Relaxed structures: amorphous Ta35Ti35Al30 oxide

A learned potential made each cell by melting and quenching, and DFT then relaxed it at 0 K.

A cell of the glass, with its volume free (Al10O69Ta12Ti12), relaxed in r2SCAN+rVV10:
103
Lattice="10.8012 0 0 0 10.8012 0 0 0 10.8012" pbc="T T T"
O 0.462 9.615 0.14
O 8.247 6.323 0.174
Al 1.937 4.773 0.425
O 10.104 1.3 0.714
O 1.121 3.226 0.82
Al 6.2 6.853 0.892
O 5.914 5.124 1
Ti 1.561 7.922 1.13
O 10.097 4.99 1.152
O 4.751 8.007 1.241
O 10.577 7.547 1.266
O 8.473 10.094 1.275
O 2.054 6.209 1.431
O 7.949 2.77 1.688
Ta 6.233 3.385 1.725
Ta 9.092 6.645 1.919
Al 10.696 3.589 2.051
Ta 8.949 0.925 2.232
O 7.273 7.455 2.151
O 2.31 8.904 2.444
O 5.214 1.95 2.522
Ta 4.177 8.849 2.882
O 10.089 2.324 3.121
O 8.743 5.196 3.133
O 10.13 10.492 3.102
O 7.4 0.819 3.313
O 5.991 9.503 3.382
O 0.632 4.346 3.461
O 6.198 4.317 3.546
O 9.27 7.932 3.48
Al 7.449 8.305 3.739
Ta 5.613 0.76 4.012
O 3.561 4.485 4.035
O 4.228 7.433 3.977
O 3.83 10.595 3.977
Ta 1.911 5.1 4.529
Ti 10.005 9.419 4.526
Ta 7.8 4.807 4.718
O 6.915 6.823 4.706
O 1.548 1.609 4.761
Ti 10.69 2.242 4.905
O 1.559 6.87 4.919
Al 5.013 4.252 4.982
O 5.196 2.419 5.107
O 8.318 2.981 5.068
O 8.106 9.368 5.066
O 1.029 9.508 5.087
Al 5.345 7.273 5.348
O 10.012 0.578 5.369
Ti 2.398 0.042 5.467
O 6.573 0.564 5.707
O 9.136 5.536 5.815
O 1.519 4.195 6.112
O 6.458 4.27 6.103
O 4.637 5.886 6.102
O 5.551 8.84 6.096
Ti 6.866 2.373 6.213
O 10.171 8.223 6.214
O 2.954 9.017 6.35
O 3.717 0.57 6.633
Ta 1.346 7.961 6.594
O 10.239 2.629 6.761
Ti 7.281 9.576 6.76
Ti 9.338 6.785 7.042
O 1.311 0.511 7.16
Ta 10.221 0.872 7.323
Al 4.384 9.582 7.32
O 0.28 6.229 7.396
O 8.66 10.583 7.437
O 2.544 6.614 7.567
O 7.728 7.887 7.558
Al 4.324 6.212 7.857
O 6.917 2.161 7.968
Ta 1.628 4.802 7.976
O 3.486 4.532 8.147
O 5.956 10.35 8.07
O 0.931 8.895 8.24
Ti 2.809 1.335 8.34
O 4.549 7.996 8.389
O 1.529 2.914 8.646
O 8.85 5.968 8.697
O 4.382 2.114 8.812
O 3.412 10.233 8.769
O 5.555 5.449 8.961
O 10.395 0.732 9.212
Ta 6.152 1.001 9.423
Al 7.83 7.338 9.37
Ti 4.792 3.962 9.623
Ti 1.727 9.795 9.595
O 9.89 3.373 9.746
O 8.962 8.664 9.695
O 0.934 5.323 9.786
O 7.84 0.589 9.966
O 1.911 0.903 9.974
Ti 9.783 5.043 10.084
Ti 4.679 8.817 10.088
Al 0.467 2.12 10.24
O 6.322 7.8 10.195
O 2.74 8.475 10.495
Ta 9.427 10.245 10.462
O 5.239 10.486 10.587
O 5.921 2.667 10.654
O 3.53 4.294 10.785

A cell of the glass, with its volume free (Al10O69Ta12Ti12), relaxed in r2SCAN+rVV10:
103
Lattice="10.8756 0 0 0 10.8756 0 0 0 10.8756" pbc="T T T"
Al 4.675 3.718 0.026
O 1.545 7.023 0.12
O 1.6 2.218 0.478
Ta 7.077 7.324 0.549
Ta 2.457 8.662 0.493
O 3.495 10.488 0.59
Al 3.085 1.338 0.819
Ta 10.701 3.242 0.836
O 8.828 3.288 0.857
O 10.771 5.245 0.909
O 8.898 7.157 0.892
Ti 5.27 9.904 0.941
Ti 7.368 2.195 1.014
O 6.052 3.278 1.02
O 3.632 4.789 0.963
O 6.479 0.341 1.143
O 1.041 9.646 1.155
O 3.912 7.786 1.349
O 6.064 6.098 1.474
O 9.206 10.416 1.759
O 6.831 8.794 1.985
O 3.891 1.852 2.265
Ta 4.257 5.907 2.313
Ta 10.012 6.403 2.319
Al 7.616 10.647 2.424
O 10.843 3.19 2.642
O 0.045 7.911 2.596
Ti 10.682 9.855 2.611
O 7.743 1.616 2.848
O 4.656 9.849 2.755
O 2.574 6.37 3.094
O 0.699 0.294 3.342
O 8.434 6.423 3.362
O 4.499 4.364 3.459
Ti 5.697 8.792 3.684
O 0.142 5.486 3.791
Ta 3.92 2.61 3.933
O 2.046 2.887 4.039
O 5.205 6.979 3.968
O 6.996 10.239 4.028
Al 0.528 3.801 4.29
O 9.696 9.38 4.472
O 8.062 3.961 4.613
Ti 1.697 6.462 4.63
Al 1.287 1.23 4.691
O 5.613 1.953 4.712
Ti 7.571 2.211 4.658
O 3.052 0.824 4.837
O 1.229 8.165 4.891
Ta 8.018 5.854 5.147
O 10.803 2.436 5.219
O 7.141 7.952 5.318
O 8.679 0.838 5.41
O 4.771 9.117 5.368
Ta 8.023 9.731 5.627
O 1.53 4.811 5.704
O 3.264 6.582 5.773
Ti 0.132 9.171 5.891
Al 3.827 10.546 5.918
O 0.46 0.115 6.06
O 4.015 3.505 6.083
O 9.439 6.102 6.118
Ta 5.11 7.204 6.138
O 6.492 5.773 6.381
Al 10.108 1.421 6.492
O 7.085 2.513 6.53
Al 5.298 2.322 6.559
O 9.281 9.003 6.896
O 2.661 9.694 6.859
O 4.48 0.825 7.057
Ta 2.934 4.862 7.061
O 6.946 10.251 7.075
O 4.506 5.839 7.612
O 0.582 8.498 7.612
O 0.384 2.096 7.725
O 5.602 8.105 7.734
O 8.955 1.275 7.927
O 1.742 5.871 8.339
Ti 1.752 9.811 8.338
O 5.548 2.497 8.41
Ti 7.401 2.514 8.388
O 2.677 3.459 8.388
O 7.705 4.242 8.546
Ti 6.324 5.53 8.557
Al 9.847 8.696 8.585
Ti 6.454 9.47 8.736
Al 4.348 1.171 8.867
O 2.487 0.711 8.962
Ta 1.376 2.323 9.196
O 10.741 10.201 9.17
O 10.064 7.057 9.264
O 8.303 9.531 9.34
O 5.38 10.717 9.42
Ti 9.279 0.484 9.541
O 2.713 8.851 9.518
O 7.207 6.722 9.609
O 5.318 4.819 9.75
O 0.452 4.022 9.822
Ta 0.578 5.981 9.788
O 7.712 1.536 10.078
O 10.409 1.707 10.303
O 4.024 2.142 10.417
O 5.932 8.654 10.556

A cell of the glass, with its volume free (Al10O67Ta12Ti11), relaxed in r2SCAN+rVV10:
100
Lattice="10.7322 0 0 0 10.7322 0 0 0 10.7322" pbc="T T T"
O 2.41 2.829 0.058
O 10.685 7.788 0.051
Ta 4.524 8.723 0.125
O 10.679 3.454 0.187
O 6.299 4.821 0.226
O 2.806 8.233 0.263
O 8.195 7.181 0.379
O 2.149 5.635 0.483
O 5.46 2.352 0.632
Ti 8.325 0.278 0.652
O 9.827 1.232 0.7
O 4.223 10.719 0.838
O 1.44 0.582 1.178
Al 9.676 7.333 1.533
O 8.068 3.217 1.608
O 4.311 4.402 1.604
O 9.779 5.552 1.694
O 6.932 0.548 1.848
Ta 9.939 3.749 1.942
O 5.271 8.462 1.857
Ta 6.385 3.948 1.971
Ti 2.969 0.36 2.212
Ta 2.522 4.918 2.2
O 9.206 10.073 2.279
Ti 10.723 0.467 2.456
O 3.11 2.111 2.672
O 1.026 3.939 2.68
O 0.205 7.903 2.74
O 2.357 6.504 3.045
O 8.457 7.562 3
O 6.896 5.286 3.111
O 10.035 1.999 3.164
O 5.783 2.708 3.338
O 3.174 9.404 3.35
Ti 6.529 0.848 3.523
O 1.353 0.168 3.658
O 4.742 0.554 3.744
Ta 4.987 8.712 3.742
Al 8.518 9.186 3.708
O 9.173 4.274 3.88
O 6.758 9.59 3.962
O 3.559 4.308 4.161
Ti 8.356 6.13 4.171
O 4.773 6.999 4.336
Ta 4.033 2.452 4.351
Ta 0.952 7.205 4.358
O 7.745 1.533 4.781
Ti 9.393 2.813 4.909
O 10.093 6.421 4.874
O 9.352 9.801 5.049
Al 3.788 5.775 5.217
Ta 2.485 10.181 5.274
O 2.813 1.399 5.43
O 1.238 8.791 5.361
O 4.347 9.516 5.441
O 2.18 6.295 5.527
O 7.515 6.988 5.484
O 0.254 2.698 5.754
O 5.294 2.711 5.854
O 8.42 3.361 6.345
Al 9.76 10.285 6.623
Ta 7.12 2 6.733
O 4.628 5.212 6.692
O 0.719 0.205 6.77
O 5.774 0.516 6.957
Al 6.878 7.564 6.981
O 5.071 7.764 7.03
Ti 1.344 2.213 7.147
O 2.814 3.273 7.158
O 2.996 9.978 7.249
O 8.478 0.712 7.395
Ti 4.953 9.734 7.37
Ti 4.602 3.454 7.554
O 6.873 9.133 7.758
O 9.442 9.203 7.979
O 6.442 3.096 8.05
O 6.862 6.297 8.173
Ti 4.664 6.421 8.246
Al 1.578 10.28 8.296
O 0.182 2.785 8.544
O 3.046 6.911 8.643
O 2.079 1.237 8.747
Al 7.958 10.174 8.663
O 1.157 8.588 8.768
O 0.586 5.634 8.992
O 4.387 4.671 9.099
O 4.441 2.1 9.152
O 4.781 9.974 9.322
Al 10.347 4.251 9.362
O 8.732 4.832 9.533
Al 10.294 9.077 9.567
O 0.3 10.714 9.582
O 7.045 0.566 9.863
Ta 1.54 6.962 9.851
Ta 7.383 5.997 9.996
O 5.392 7.255 9.992
Al 5.305 0.884 10.224
Ti 0.885 1.684 10.163
O 8.709 9.611 10.269
Ta 4.12 3.445 10.538

A cell of the glass, with its volume free (Al11O68Ta11Ti12), relaxed in r2SCAN+rVV10:
102
Lattice="10.9068 0 0 0 10.9068 0 0 0 10.9068" pbc="T T T"
O 10.837 8.86 0
Ti 8.687 5.136 0.094
Ta 8.094 1.482 0.229
O 1.879 4.172 0.437
O 4.342 10.5 0.494
Al 5.03 1.213 0.665
O 6.417 8.561 0.711
O 10.339 4.387 0.827
O 4.389 4.534 1.099
Al 10.233 7.727 1.213
Ti 4.741 8.77 1.216
O 7.62 5.714 1.348
O 0.423 0.198 1.606
O 6.774 1.011 1.714
Al 0.975 4.926 1.814
O 9.054 1.874 1.885
O 0.51 6.63 1.93
Al 7.044 7.343 1.852
O 2.929 8.196 1.851
O 5.228 6.938 2.048
O 8.717 7.988 2.034
O 4.323 1.94 2.06
O 10.796 8.779 2.748
Ta 4.317 5.398 2.79
O 2.512 5.79 2.919
O 4.993 9.552 3
Ta 1.709 7.827 3.143
Ti 7.944 1.266 3.184
O 0.642 3.89 3.183
Ti 0.498 10.61 3.411
O 8.314 10.442 3.521
O 1.999 9.788 3.629
O 7.01 7.908 3.659
Ti 8.961 8.762 3.738
Ti 4.704 2.133 3.751
O 4.515 3.933 3.938
O 0.566 1.286 4.32
O 6.568 2.068 4.332
O 7.422 4.793 4.425
O 5.213 6.398 4.484
Ta 5.021 8.435 4.457
O 3.482 1.242 4.633
O 9.044 2.445 4.594
Ta 0.035 3.08 4.687
O 3.167 7.871 4.721
O 0.816 7.383 4.937
O 10.344 9.825 4.902
Ti 7.076 6.398 5.022
O 8.982 7.349 5.088
Al 7.614 3.257 5.275
O 10.096 4.79 5.485
O 4.481 9.928 5.849
Al 3.105 0.17 5.919
O 6.236 8.324 6.016
O 1.282 3.338 6.054
Ta 10.418 6.482 6.094
Al 2.062 7.993 6.3
O 1.847 9.887 6.296
Ta 10.794 10.309 6.738
O 7.147 6.052 6.789
O 1.403 6.091 6.91
O 8.874 10.505 6.89
O 7.585 3.417 7.02
O 0.335 1.141 7.219
O 0.22 8.321 7.216
O 3.026 1.366 7.272
Al 1.596 2.355 7.442
O 3.436 7.954 7.545
Ta 5.258 9.107 7.507
O 5.643 1.916 7.842
O 9.563 6.546 7.835
O 6.619 10.124 8.204
Ti 7.567 6.769 8.354
Al 4.211 1.309 8.575
Ti 1.479 5.377 8.57
O 5.695 7.492 8.589
O 4.16 10.422 8.611
Ti 8.364 10.478 8.614
Ta 6.906 2.974 8.706
O 10.443 10.022 8.782
O 8.21 1.415 8.922
O 1.937 3.358 8.879
O 8.428 8.444 8.917
Al 3.974 7.11 9.042
O 10.74 4.59 9.092
Ta 10.365 7.987 9.132
O 3.294 5.522 9.251
O 7.618 5.36 9.377
O 1.075 6.971 9.366
O 5.381 3.984 9.472
O 1.81 10.698 10.014
Al 3.333 9.924 10.078
O 3.845 1.993 10.208
O 10.583 1.787 10.329
Ti 3.795 3.918 10.346
O 3.758 8.252 10.342
O 6.297 1.56 10.374
Ti 0.401 3.482 10.378
O 8.139 3.323 10.515
O 9.599 6.785 10.646
O 8.899 10.692 10.708
Ta 0.102 10.853 10.723

A cell of the glass, with its volume free (Al10O69Ta12Ti12), relaxed in r2SCAN+rVV10:
103
Lattice="10.687 0 0 0 10.687 0 0 0 10.687" pbc="T T T"
Ti 9.004 8.166 0.047
O 6.12 9.799 0.047
Al 6.337 3.732 0.417
O 2.016 6.421 0.587
Ta 3.579 2.31 0.676
Ti 1.395 8.644 0.734
Ta 9.806 0.817 0.822
O 2.135 3.549 0.846
O 5.755 5.552 0.821
Al 4.518 9.713 0.834
Ti 4.137 6.479 0.919
O 0.866 10.447 1.073
O 6.283 1.911 1.173
O 8.977 9.771 1.329
O 10.521 7.893 1.42
O 4.732 8.023 1.38
O 7.64 4.348 1.576
O 3.668 0.289 1.845
O 8.09 7.456 1.838
O 10.259 4.357 1.946
Ta 1.321 4.907 2.041
Al 7.034 6.036 1.963
O 9.228 1.852 2.21
O 2.343 8.655 2.251
O 4.205 2.741 2.4
O 3.514 5.779 2.585
Ti 9.38 8.563 2.788
Ti 8.791 3.57 2.899
O 1.325 1.506 3.044
Ta 5.779 1.691 3.041
Ta 2.031 10.414 3.02
O 0.836 6.451 3.139
O 6.257 6.398 3.537
O 6.173 10.614 3.453
O 1.674 4.008 3.617
O 7.139 2.731 3.663
O 0.328 9.55 3.654
O 8.644 9.912 3.991
O 8.391 5.042 4.093
Ta 4.245 6.146 4.321
O 9.367 7.425 4.344
Ti 0.965 2.537 4.516
O 9.825 3.146 4.6
O 2.981 10.448 4.596
Al 7.692 6.699 4.683
O 4.996 1.841 4.936
O 4.931 4.559 4.912
Al 7.061 9.984 4.909
Ta 0.644 6.703 4.96
O 4.499 7.911 4.962
O 2.471 6.263 5.157
O 0.215 0.918 5.395
O 7.029 8.229 5.379
Ta 10.01 10.062 5.433
Al 4.214 0.431 5.611
O 2.355 2.577 5.735
Al 5.603 3.243 5.795
Ti 8.888 4.378 5.821
O 10.552 5.311 5.883
O 0.588 8.45 5.92
O 5.558 10.075 5.961
O 8.203 10.667 6.203
O 7.811 5.893 6.265
O 7.239 3.273 6.421
Ti 5.485 8.256 6.484
O 4.692 6.399 6.91
O 3.661 0.897 7.205
O 4.627 3.407 7.32
O 10.103 10.05 7.502
Ta 2.691 2.636 7.607
O 0.786 2.904 7.677
O 9.588 7.309 7.685
O 8.958 4.495 8.02
O 6.699 7.739 8.018
Ta 0.445 8.41 7.977
O 8.904 2.06 8.122
O 1.656 6.933 8.15
O 1.91 9.71 8.097
Ti 8.515 0.279 8.159
Al 7.528 3.38 8.186
Ti 8.102 6.413 8.185
Ta 4.698 5.206 8.275
O 4.748 9.23 8.261
O 2.791 4.433 8.438
O 6.709 0.261 8.486
O 6.535 4.985 8.568
Ti 10.308 3.272 8.943
Ta 3.412 10.472 8.867
Al 6.47 9.209 9.075
O 2.533 1.653 9.29
O 8.314 9.188 9.357
Ti 1.867 5.735 9.469
O 6.888 2.772 9.689
O 0.357 4.849 9.671
O 3.956 6.272 9.68
O 0.096 8.53 9.85
O 8.387 6.603 10.021
O 4.583 0.869 10.202
O 8.397 0.804 10.284
Al 6.538 0.989 10.251
O 10.606 2.113 10.32
O 4.6 3.572 10.49
O 3.059 9.344 10.451

A cell of the glass, with its volume free (Al10O69Ta12Ti12), relaxed in r2SCAN+rVV10:
103
Lattice="10.7192 0 0 0 10.7192 0 0 0 10.7192" pbc="T T T"
Al 2.452 3.628 0.024
O 4.641 0.825 0.117
O 8.389 5.193 0.074
O 0.19 5.885 0.191
Ta 4.254 5.842 0.435
O 0.748 3.341 0.557
Ta 7.681 9.505 0.599
O 2.981 9.59 0.745
O 9.526 10.354 0.723
Ta 5.182 2.504 0.943
O 9.079 2.62 0.868
O 5.968 5.565 0.944
O 2.782 2.066 1.183
O 2.799 4.768 1.55
Al 7.63 6.046 1.477
O 7.71 7.895 1.584
O 7.448 0.363 1.667
O 3.586 7.147 1.66
Ti 0.194 6.586 1.889
Ta 9.243 1.184 2.047
O 0.693 8.328 2.054
Al 1.26 2.457 2.235
Ti 3.704 8.893 2.235
O 5.457 9.105 2.235
O 0.505 0.775 2.315
O 9.282 5.823 2.304
O 5.723 3.187 2.57
O 10.424 3.147 3.018
O 6.795 6.16 3.096
O 0.813 5.602 3.247
Al 6.423 7.889 3.173
Ti 2.619 4.827 3.403
Ta 0.538 9.691 3.434
O 9.392 9.807 3.43
O 2.225 3.148 3.602
Al 6.213 4.561 3.687
O 2.671 9.655 3.724
O 8.746 1.401 3.825
O 4.421 5.106 3.781
O 7.951 4.014 3.905
Ta 9.654 4.621 3.922
O 6.43 0.967 4.289
O 4.993 7.706 4.33
O 7.075 8.941 4.454
Ti 8.04 10.603 4.645
O 9.049 6.514 4.743
O 0.569 8.216 4.759
O 0.927 0.255 4.898
O 2.519 6.097 5.064
Ti 4.331 6.222 5.345
O 6.058 4.869 5.486
Al 2.648 10.45 5.459
O 4.434 10.469 5.692
O 10.284 4.654 5.834
Ti 5.612 8.831 5.835
Ta 5.746 1.304 5.931
O 4.423 2.665 5.936
Ti 1.716 7.733 6.071
O 9.255 10.674 6.094
O 3.65 7.934 6.27
O 6.881 10.304 6.433
Ta 9.435 6.571 6.504
Ti 0.258 0.487 6.72
O 2.342 1.1 6.745
O 7.259 2.203 6.729
O 6.087 7.238 6.703
O 1.694 9.459 6.684
O 10.671 2.163 7.055
O 2.1 3.905 7.096
O 8.761 8.243 7.067
Al 0.346 3.85 7.191
Ti 6.344 5.342 7.15
O 4.342 5.683 7.273
O 0.57 6.815 7.284
O 8.176 5.566 7.422
Ta 3.224 2.513 7.491
Ti 8.428 9.893 7.758
O 5.232 9.098 7.93
O 5.073 1.5 8.088
Ti 4.331 7.389 8.076
O 10.144 10.463 8.295
O 6.133 4.023 8.407
Ta 7.198 2.475 8.642
O 0.066 4.739 8.741
O 2.638 7.706 8.821
O 7.25 0.459 8.86
O 8.932 3.032 8.998
O 3.338 10.357 9.117
Ta 5.233 10.546 9.165
Ti 1.117 6.415 9.283
O 2.653 2.344 9.367
O 8.606 9.077 9.626
O 4.925 6.846 9.692
Al 2.169 9.16 9.846
O 2.507 5.342 9.852
O 0.588 8.226 9.899
Al 10.363 9.795 9.967
O 1.176 10.691 10.176
Ta 9.791 4.06 10.433
O 6.062 9.376 10.4
O 6.64 2.503 10.548
Al 2.733 0.8 10.551
O 4.334 3.842 10.646
